Relaxed structures from a DFT study of interstitial H in amorphous In-Ga-Zn oxide (In:Ga:Zn = 4:1:1)

They can include metastable forms and reference structures, such as a clean host or a free molecule. Learned potentials proposed many of the starting structures, and made any amorphous part.

A periodic cell (Ga12HIn48O102Zn12, charge -1), relaxed in r2SCAN:
175
Lattice="13.0452 0 0 0 13.0452 0 0 0 13.0452" pbc="T T T"
O 3.263 8.429 0.106
O 9.595 2.465 0.345
Ga 2.571 12.673 0.3
O 9.874 5.425 0.354
O 5.338 6.03 0.457
O 7.632 8.031 0.514
O 0.832 9.692 0.546
In 12.639 11.528 0.468
O 7 3.439 0.642
O 12.359 4.285 0.603
O 0.323 6.832 0.651
O 8.56 11.159 0.728
In 6.58 12.128 0.747
O 6.058 9.989 0.75
O 2.548 1.4 0.884
O 10.844 8.191 1.089
Zn 10.618 0.973 1.251
In 4.101 10.11 1.283
O 12.612 1.599 1.435
O 2.201 4.268 1.36
In 4.283 4.462 1.485
In 8.771 4.117 1.62
In 11.488 6.144 1.597
O 4.544 12.217 1.601
O 7.484 0.805 1.694
Zn 6.485 6.839 1.847
In 1.723 8.002 1.79
O 1.604 12.095 1.863
In 8.022 9.589 1.973
Ga 12.373 3.299 2.229
O 11.956 11.055 2.402
Ga 6.448 2.115 2.536
O 4.726 2.732 2.612
In 1.365 1.012 2.687
O 10.612 3.651 2.677
O 7.922 5.726 2.687
O 2.589 6.436 2.791
O 3.07 9.371 2.869
Zn 1.052 10.61 2.936
O 12.888 5.232 3.035
In 11.333 9.045 2.994
O 10.119 0.656 3.092
Ga 1.643 4.777 3.066
O 7.065 11.227 3.132
O 5.252 5.492 3.208
O 6.924 8.234 3.2
O 0.35 8.717 3.274
O 7.716 3.245 3.384
O 0.716 2.887 3.475
O 10.763 6.882 3.461
In 4.51 12.761 3.548
O 9.337 9.265 3.603
In 8.224 12.891 3.682
O 6.163 0.861 4.025
Ga 6.703 4.742 4.145
In 8.728 7.099 4.077
In 11.382 12.204 4.107
O 0.127 0.152 4.257
O 2.935 0.846 4.298
In 9.734 2.772 4.338
In 3.82 6.452 4.468
In 6.243 9.722 4.494
Zn 3.876 2.837 4.591
O 2.707 4.494 4.573
O 4.546 11.019 4.674
In 11.9 5.685 4.822
O 1.736 10.707 4.81
Ga 3.293 9.53 4.852
O 11.633 10.101 5.017
O 4.812 8.245 5.096
O 9.569 12.002 5.192
O 8.444 1.38 5.3
Zn 13.039 2.324 5.252
O 10.164 4.634 5.33
O 7.273 6.038 5.338
O 5.743 3.525 5.366
O 2.341 7.964 5.527
In 0.433 8.977 5.463
O 11.164 2.047 5.689
In 9.6 9.937 5.704
In 1.573 12.616 5.673
In 6.537 1.608 6.032
O 12.346 7.326 5.995
O 9.24 7.784 6.045
O 0.022 4.31 6.082
O 7.49 10.096 6.093
O 6.04 12.661 6.613
O 0.858 1.295 6.674
O 3.44 2.865 6.672
In 2.026 4.475 6.715
O 3.898 5.713 6.698
Zn 4.423 11.717 6.66
In 9.793 0.777 6.826
O 3.824 9.897 6.949
In 10.998 3.835 7.117
In 7.599 6.965 7.162
In 3.889 7.766 7.229
O 0.768 10.182 7.238
Ga 7.304 11.491 7.261
O 11.554 12.814 7.343
In 5.193 4.15 7.424
In 10.901 7.641 7.427
O 2.834 12.528 7.397
Zn 2.666 1.472 7.731
O 9.391 2.665 7.821
H 0.008 10.109 7.849
O 6.565 2.549 7.888
O 10.025 9.604 7.891
O 10.355 5.675 8.039
O 8.525 12.649 7.966
Ga 12.713 1.044 8.169
O 5.772 7.73 8.245
O 6.966 5.277 8.408
O 12.154 2.78 8.482
In 2.501 10.278 8.518
In 11.329 11.327 8.827
O 1.834 4.76 8.865
O 2.602 8.082 8.856
O 7.175 10.498 8.883
O 12.353 7.55 8.976
O 8.269 7.676 9.063
O 1.385 1.495 9.211
In 8.388 3.832 9.162
O 4.367 3.072 9.261
Zn 5.564 9.423 9.288
Ga 8.743 9.469 9.403
Ga 5.863 2.046 9.541
O 5.938 0.252 9.653
In 1.238 6.718 9.706
O 12.259 0.024 9.833
Ga 6.635 6.736 9.825
O 4.153 10.573 9.823
Zn 12.584 9.393 9.937
In 0.373 3.329 9.997
In 11.098 5.998 9.96
In 7.841 12.428 10.002
O 9.587 11.173 10.072
O 1.36 10.87 10.179
O 9.95 4.31 10.495
O 5.099 5.708 10.53
In 1.321 12.928 10.481
In 3.371 4.248 10.611
O 7.062 2.972 10.694
O 12.881 5.251 10.814
O 5.838 8.322 11.03
In 4.796 12.156 11.041
O 0.743 8.314 11.07
O 8.962 0.668 11.194
Zn 10.994 0.721 11.213
O 7.676 5.98 11.237
O 3.233 0.434 11.437
O 2.529 6.044 11.447
O 10.832 7.395 11.414
O 8.591 9.196 11.364
O 12.164 2.281 11.523
O 6.679 11.283 11.601
O 1.695 3.284 11.65
In 2.087 9.703 11.825
O 11.758 10.265 11.928
In 6.32 4.602 12.027
In 4.324 7.098 11.964
Ga 6.886 9.396 12.176
In 9.809 10.957 12.161
In 10.838 3.735 12.256
O 4.44 3.636 12.437
In 9.042 7.156 12.352
O 5.837 0.72 12.534
In 7.746 1.743 12.528
O 0.837 12.857 12.481
In 12.297 8.356 12.623
O 3.382 11.14 12.609
Zn 4.125 1.767 12.713
In 1.093 5.078 12.737
Zn 0.685 1.883 12.816
O 10.944 12.687 12.909

A periodic cell (Ga12HIn48O102Zn12, charge -1), relaxed in HSE06:
175
Lattice="13.0452 0 0 0 13.0452 0 0 0 13.0452" pbc="T T T"
O 3.246 8.438 0.077
O 9.594 2.476 0.342
Ga 2.553 12.671 0.291
O 9.884 5.435 0.367
O 5.336 6.036 0.46
O 7.66 8.047 0.514
In 12.617 11.544 0.483
O 7.038 3.471 0.606
O 12.365 4.293 0.612
O 0.328 6.84 0.631
O 0.819 9.69 0.553
O 6.052 9.988 0.745
O 8.526 11.149 0.71
In 6.573 12.136 0.741
O 2.544 1.389 0.89
O 10.874 8.168 1.097
Zn 10.606 0.993 1.272
In 4.096 10.108 1.257
O 12.612 1.612 1.44
O 2.228 4.306 1.361
In 4.308 4.455 1.477
In 8.776 4.123 1.627
In 11.503 6.153 1.594
O 4.555 12.199 1.611
O 7.481 0.795 1.722
Zn 6.504 6.846 1.837
In 1.71 8.011 1.784
O 1.578 12.102 1.849
In 8.016 9.599 1.98
Ga 12.37 3.306 2.239
O 11.948 11.044 2.408
Ga 6.458 2.089 2.58
O 4.752 2.735 2.597
In 1.349 1.007 2.684
O 10.6 3.608 2.684
O 7.916 5.72 2.693
O 2.551 6.466 2.815
O 3.06 9.385 2.84
Zn 1.049 10.607 2.928
O 12.881 5.219 3.037
In 11.333 9.035 2.993
O 10.114 0.627 3.107
Ga 1.644 4.793 3.061
O 5.236 5.486 3.215
O 6.931 8.241 3.204
O 7.085 11.214 3.154
O 0.339 8.711 3.272
O 7.716 3.248 3.389
O 0.71 2.877 3.478
O 10.753 6.858 3.457
In 4.506 12.745 3.548
O 9.346 9.251 3.592
In 8.233 12.872 3.698
O 6.149 0.841 4.046
Ga 6.692 4.743 4.145
In 8.723 7.099 4.07
In 11.377 12.182 4.105
O 0.118 0.129 4.251
O 2.929 0.827 4.272
In 9.732 2.761 4.354
In 3.807 6.457 4.458
In 6.242 9.717 4.499
Zn 3.876 2.856 4.586
O 2.7 4.503 4.567
O 4.551 11.007 4.664
In 11.899 5.68 4.82
Ga 3.286 9.527 4.843
O 1.731 10.7 4.797
O 11.628 10.085 5.016
O 4.799 8.243 5.072
O 9.581 11.983 5.198
O 8.444 1.368 5.308
Zn 13.032 2.326 5.266
O 10.194 4.61 5.34
O 7.279 6.027 5.337
O 5.736 3.508 5.363
O 2.335 7.961 5.519
In 0.43 8.967 5.454
In 1.573 12.61 5.646
O 11.152 2.039 5.707
In 9.606 9.921 5.708
In 6.539 1.589 6.038
O 12.316 7.332 5.974
O 9.216 7.772 6.039
O 0.033 4.318 6.085
O 7.499 10.11 6.08
O 6.033 12.65 6.624
O 0.826 1.259 6.676
O 3.413 2.878 6.677
In 2.026 4.488 6.718
O 3.895 5.712 6.693
Zn 4.419 11.697 6.665
In 9.788 0.782 6.852
O 3.796 9.879 6.923
In 11.001 3.827 7.127
In 7.579 6.957 7.159
In 3.879 7.762 7.216
O 0.793 10.148 7.23
Ga 7.311 11.495 7.257
O 2.829 12.537 7.344
In 5.181 4.14 7.413
In 10.88 7.606 7.413
O 11.517 12.819 7.421
Zn 2.632 1.458 7.699
O 9.394 2.679 7.845
H 0.012 10.158 7.803
O 6.543 2.549 7.862
O 10.023 9.55 7.893
O 8.492 12.683 7.968
O 10.349 5.658 8.058
Ga 12.704 1.045 8.192
O 5.756 7.722 8.225
O 6.971 5.274 8.411
O 12.174 2.793 8.487
In 2.511 10.254 8.52
O 1.839 4.765 8.866
O 12.377 7.451 8.929
O 2.605 8.071 8.85
O 7.202 10.503 8.873
In 11.377 11.326 8.909
O 8.231 7.684 9.052
O 1.39 1.495 9.216
In 8.413 3.868 9.173
O 4.399 3.121 9.27
Zn 5.596 9.418 9.277
Ga 8.753 9.467 9.395
Ga 5.885 2.075 9.534
O 5.955 0.289 9.69
In 1.266 6.702 9.719
O 4.217 10.64 9.71
Ga 6.636 6.742 9.825
Zn 12.549 9.265 9.81
O 12.282 0.041 9.867
In 0.387 3.331 10.003
In 11.123 5.981 9.967
In 7.842 12.435 10.001
O 9.59 11.187 10.074
O 1.457 10.909 10.188
O 9.959 4.327 10.52
In 1.338 12.939 10.489
In 3.385 4.252 10.628
O 5.108 5.725 10.55
O 7.085 2.997 10.679
O 12.9 5.249 10.818
O 0.716 8.329 11.042
O 5.833 8.335 11.035
In 4.791 12.155 11.014
O 8.948 0.66 11.211
Zn 10.998 0.736 11.24
O 7.677 6 11.244
O 10.828 7.405 11.388
O 8.589 9.208 11.353
O 3.246 0.426 11.454
O 12.163 2.31 11.529
O 2.541 6.042 11.45
O 6.659 11.291 11.593
O 1.703 3.298 11.65
In 2.03 9.718 11.845
In 6.331 4.615 12.019
In 4.331 7.106 11.973
O 11.713 10.283 12.035
Ga 6.892 9.412 12.172
In 9.79 10.988 12.164
In 10.839 3.745 12.277
In 9.05 7.162 12.343
O 4.459 3.635 12.437
In 7.748 1.76 12.525
O 0.826 12.856 12.477
O 5.862 0.734 12.56
In 12.284 8.37 12.61
O 3.365 11.136 12.604
Zn 4.14 1.76 12.736
In 1.1 5.082 12.739
Zn 0.678 1.884 12.821
O 10.93 12.708 12.93

A periodic cell (Ga12HIn48O102Zn12, charge -1), relaxed in r2SCAN:
175
Lattice="13.0452 0 0 0 13.0452 0 0 0 13.0452" pbc="T T T"
O 3.268 8.456 0.078
O 9.619 2.467 0.313
O 9.918 5.448 0.327
Ga 2.518 12.711 0.348
O 5.381 6.043 0.441
O 0.803 9.721 0.402
O 7.674 8.047 0.519
In 12.68 11.583 0.542
O 7.058 3.469 0.597
O 12.404 4.273 0.62
O 0.359 6.848 0.606
O 6.07 9.988 0.728
O 8.546 11.239 0.819
In 6.556 12.143 0.81
O 2.542 1.417 0.937
O 10.931 8.196 1.026
Zn 10.644 1.035 1.28
In 4.116 10.124 1.255
O 2.268 4.357 1.391
In 4.358 4.454 1.448
O 12.634 1.595 1.496
In 8.802 4.137 1.601
In 11.53 6.162 1.563
O 7.513 0.822 1.701
O 4.566 12.191 1.704
Zn 6.519 6.854 1.823
In 1.686 8.064 1.757
O 1.518 12.112 1.886
In 8.008 9.602 1.979
Ga 12.404 3.306 2.269
O 11.911 11.049 2.406
Ga 6.472 2.103 2.559
O 4.787 2.75 2.552
O 10.622 3.636 2.669
O 7.935 5.731 2.668
In 1.4 0.994 2.83
O 3.049 9.389 2.801
O 2.522 6.557 2.915
O 12.907 5.226 3.026
In 11.342 9.019 2.982
Zn 0.941 10.687 3.037
O 10.101 0.678 3.103
Ga 1.679 4.855 3.081
O 5.265 5.496 3.193
O 6.906 8.24 3.207
O 7.039 11.214 3.171
O 0.351 8.761 3.288
O 7.736 3.256 3.378
O 10.764 6.866 3.424
O 0.704 2.873 3.542
O 9.349 9.253 3.588
In 4.491 12.748 3.649
In 8.205 12.892 3.692
O 6.184 0.847 4.027
Ga 6.704 4.725 4.137
In 8.724 7.093 4.063
In 11.332 12.223 4.077
O 3.039 1.018 4.234
In 9.741 2.764 4.335
O 0.137 0.022 4.363
In 3.874 6.405 4.495
In 6.214 9.711 4.518
Zn 3.867 2.818 4.572
O 2.727 4.498 4.577
Ga 3.208 9.483 4.672
O 4.472 10.956 4.748
In 11.911 5.682 4.807
O 1.72 10.699 4.833
O 11.624 10.144 5.021
O 4.746 8.265 5.103
O 9.544 12.005 5.195
O 8.446 1.391 5.306
Zn 0.015 2.271 5.294
O 10.184 4.625 5.327
O 7.251 6.033 5.322
O 5.724 3.517 5.361
In 0.387 9.045 5.603
O 11.169 2.024 5.696
O 2.315 8.114 5.655
In 9.592 9.934 5.697
O 12.273 7.364 5.944
In 6.534 1.596 6.037
O 9.196 7.778 6.028
O 0.026 4.314 6.105
O 7.483 10.09 6.091
In 0.996 12.217 6.135
Zn 4.31 11.715 6.645
O 5.954 12.657 6.57
O 0.798 1.212 6.725
O 3.422 2.862 6.71
In 2.035 4.474 6.725
O 3.895 5.739 6.696
In 9.797 0.734 6.813
In 11.005 3.811 7.111
In 7.561 6.957 7.158
In 3.889 7.82 7.229
Ga 7.21 11.484 7.238
O 0.625 10.405 7.327
O 11.605 12.77 7.316
In 5.196 4.146 7.435
In 10.832 7.577 7.404
O 4.241 9.944 7.467
O 2.732 12.436 7.472
Zn 2.611 1.398 7.629
O 9.426 2.612 7.844
O 6.579 2.534 7.884
O 10.066 9.587 7.853
O 8.426 12.684 7.91
O 10.285 5.626 8.049
Ga 12.675 1.07 8.247
O 5.776 7.674 8.254
O 6.985 5.26 8.406
O 12.149 2.811 8.528
In 2.45 10.331 8.527
In 11.467 11.211 8.734
O 12.418 7.353 8.837
O 2.494 8.108 8.773
O 1.871 4.731 8.886
O 7.129 10.504 8.877
O 8.299 7.708 9.038
In 8.417 3.84 9.132
O 1.391 1.527 9.213
Zn 5.427 9.492 9.195
O 4.43 3.113 9.277
Ga 8.752 9.494 9.4
Ga 5.881 2.031 9.54
Zn 12.767 9.178 9.485
O 5.892 0.229 9.666
In 1.294 6.654 9.713
Ga 6.652 6.784 9.831
O 12.253 13.037 9.829
In 11.111 5.952 9.947
In 7.808 12.408 9.934
In 0.422 3.334 10.019
O 9.627 11.173 9.986
O 3.966 10.395 10.184
O 1.298 10.946 10.185
O 9.968 4.278 10.499
O 5.136 5.71 10.545
In 1.373 12.981 10.493
In 3.42 4.239 10.64
O 7.129 2.913 10.687
O 12.894 5.242 10.845
O 5.861 8.321 11
O 0.766 8.354 10.954
H 11.907 10.554 11.136
In 4.783 12.142 11.111
O 7.726 6.02 11.22
O 8.954 0.42 11.348
Zn 11.076 0.713 11.25
O 10.858 7.439 11.32
O 3.251 0.476 11.445
O 2.566 6.047 11.449
O 8.604 9.267 11.376
O 12.204 2.284 11.539
O 6.698 11.296 11.601
O 1.735 3.29 11.687
In 2.212 9.736 11.687
In 6.386 4.611 11.989
In 4.362 7.116 11.967
O 11.581 10.343 12.036
Ga 6.884 9.408 12.14
In 9.608 11.258 12.128
In 10.88 3.748 12.261
In 9.097 7.22 12.335
O 4.498 3.624 12.432
In 7.755 1.719 12.549
In 12.354 8.364 12.509
O 0.823 12.903 12.481
O 5.832 0.705 12.576
O 3.342 11.214 12.693
Zn 4.13 1.767 12.767
In 1.136 5.079 12.753
Zn 0.704 1.906 12.882
O 10.994 12.732 12.96

A periodic cell (Ga12HIn48O102Zn12, charge -1), relaxed in HSE06:
175
Lattice="13.0452 0 0 0 13.0452 0 0 0 13.0452" pbc="T T T"
O 3.268 8.469 0.051
O 9.622 2.469 0.305
Ga 2.484 12.717 0.322
O 9.922 5.451 0.351
O 5.38 6.04 0.446
O 0.798 9.731 0.388
O 7.706 8.043 0.525
In 12.666 11.577 0.541
O 7.091 3.486 0.566
O 12.409 4.289 0.629
O 0.38 6.853 0.611
O 6.077 9.974 0.72
O 8.528 11.213 0.79
In 6.566 12.139 0.804
O 2.532 1.41 0.936
O 10.984 8.188 1.053
In 4.127 10.128 1.23
Zn 10.642 1.042 1.291
O 2.288 4.398 1.39
In 4.374 4.447 1.442
O 12.63 1.609 1.489
In 8.806 4.135 1.609
In 11.543 6.168 1.568
O 7.519 0.812 1.708
O 4.606 12.165 1.715
Zn 6.543 6.852 1.817
In 1.686 8.093 1.754
O 1.497 12.123 1.869
In 8.016 9.597 1.98
Ga 12.403 3.308 2.28
O 11.902 11.047 2.406
O 4.814 2.748 2.525
Ga 6.486 2.082 2.579
O 10.613 3.6 2.674
O 7.937 5.719 2.683
In 1.383 0.986 2.829
O 3.08 9.381 2.772
O 2.51 6.598 2.932
O 12.907 5.211 3.039
In 11.352 9.012 2.993
O 10.102 0.651 3.114
Ga 1.687 4.905 3.066
Zn 0.906 10.727 3.052
O 5.258 5.487 3.2
O 6.921 8.241 3.211
O 7.077 11.196 3.178
O 0.358 8.778 3.283
O 7.739 3.251 3.381
O 10.768 6.847 3.431
O 0.673 2.834 3.559
O 9.36 9.232 3.579
In 4.493 12.74 3.638
In 8.216 12.876 3.702
O 6.187 0.826 4.03
Ga 6.701 4.721 4.137
In 8.729 7.088 4.063
In 11.325 12.203 4.089
O 3.047 1.012 4.198
In 9.747 2.755 4.348
O 0.146 12.994 4.354
In 3.877 6.408 4.485
In 6.225 9.708 4.512
Zn 3.85 2.826 4.559
O 2.715 4.511 4.56
Ga 3.22 9.475 4.64
O 4.49 10.95 4.73
In 11.918 5.682 4.818
O 1.75 10.691 4.807
O 11.62 10.122 5.021
O 4.75 8.263 5.084
O 9.546 11.986 5.195
O 8.447 1.385 5.313
Zn 0.003 2.291 5.329
O 10.215 4.607 5.335
O 7.265 6.017 5.326
O 5.713 3.499 5.351
O 2.328 8.118 5.641
In 0.405 9.044 5.594
O 11.152 2.023 5.721
In 9.59 9.92 5.694
O 12.279 7.37 5.941
In 6.531 1.583 6.027
O 9.189 7.764 6.028
O 0.039 4.324 6.112
O 7.487 10.102 6.078
In 1.044 12.198 6.117
Zn 4.326 11.694 6.636
O 5.962 12.652 6.57
O 0.763 1.165 6.731
O 3.388 2.877 6.708
In 2.037 4.496 6.726
O 3.896 5.738 6.679
In 9.77 0.761 6.849
In 10.995 3.816 7.128
In 7.556 6.939 7.16
In 3.882 7.819 7.215
Ga 7.222 11.487 7.234
O 0.681 10.408 7.279
In 5.182 4.13 7.417
In 10.839 7.582 7.396
O 2.754 12.445 7.441
O 11.53 12.79 7.385
O 4.231 9.933 7.467
Zn 2.582 1.397 7.618
O 6.537 2.52 7.854
O 9.41 2.646 7.871
O 10.036 9.563 7.851
O 8.403 12.701 7.926
O 10.313 5.641 8.059
O 5.761 7.658 8.239
Ga 12.652 1.065 8.258
O 6.987 5.249 8.406
O 12.16 2.82 8.522
In 2.451 10.322 8.523
O 12.418 7.353 8.837
O 2.49 8.104 8.754
In 11.444 11.221 8.778
O 1.867 4.754 8.88
O 7.122 10.506 8.867
O 8.261 7.705 9.031
O 1.386 1.534 9.216
In 8.431 3.878 9.169
Zn 5.423 9.484 9.188
O 4.443 3.146 9.281
Ga 8.732 9.489 9.389
Ga 5.886 2.047 9.527
Zn 12.734 9.181 9.486
O 5.887 0.251 9.694
In 1.301 6.67 9.715
Ga 6.639 6.785 9.828
O 12.262 0.012 9.852
In 7.787 12.408 9.943
In 0.425 3.346 10.014
In 11.14 5.966 9.951
O 9.593 11.176 9.995
O 3.975 10.399 10.182
O 1.344 10.973 10.177
O 9.985 4.313 10.518
In 1.365 12.992 10.49
In 3.422 4.249 10.645
O 5.137 5.714 10.562
O 7.135 2.923 10.673
O 12.915 5.255 10.834
O 5.859 8.311 11.009
O 0.762 8.371 10.951
In 4.77 12.141 11.106
O 7.719 6.011 11.214
H 11.875 10.537 11.157
Zn 11.09 0.726 11.275
O 8.931 0.413 11.359
O 2.573 6.052 11.445
O 10.864 7.414 11.354
O 8.594 9.253 11.361
O 3.242 0.464 11.458
O 12.198 2.318 11.54
O 6.676 11.294 11.593
O 1.733 3.312 11.678
In 2.204 9.752 11.683
In 6.382 4.609 11.982
In 4.365 7.114 11.979
Ga 6.886 9.412 12.131
O 11.558 10.332 12.056
In 9.601 11.266 12.121
In 10.877 3.763 12.28
In 9.084 7.2 12.316
O 4.503 3.621 12.43
In 12.364 8.361 12.516
O 0.797 12.905 12.468
O 5.846 0.705 12.592
In 7.754 1.723 12.55
In 1.141 5.089 12.748
O 3.329 11.222 12.7
Zn 4.139 1.759 12.782
Zn 0.695 1.916 12.88
O 10.986 12.725 12.966
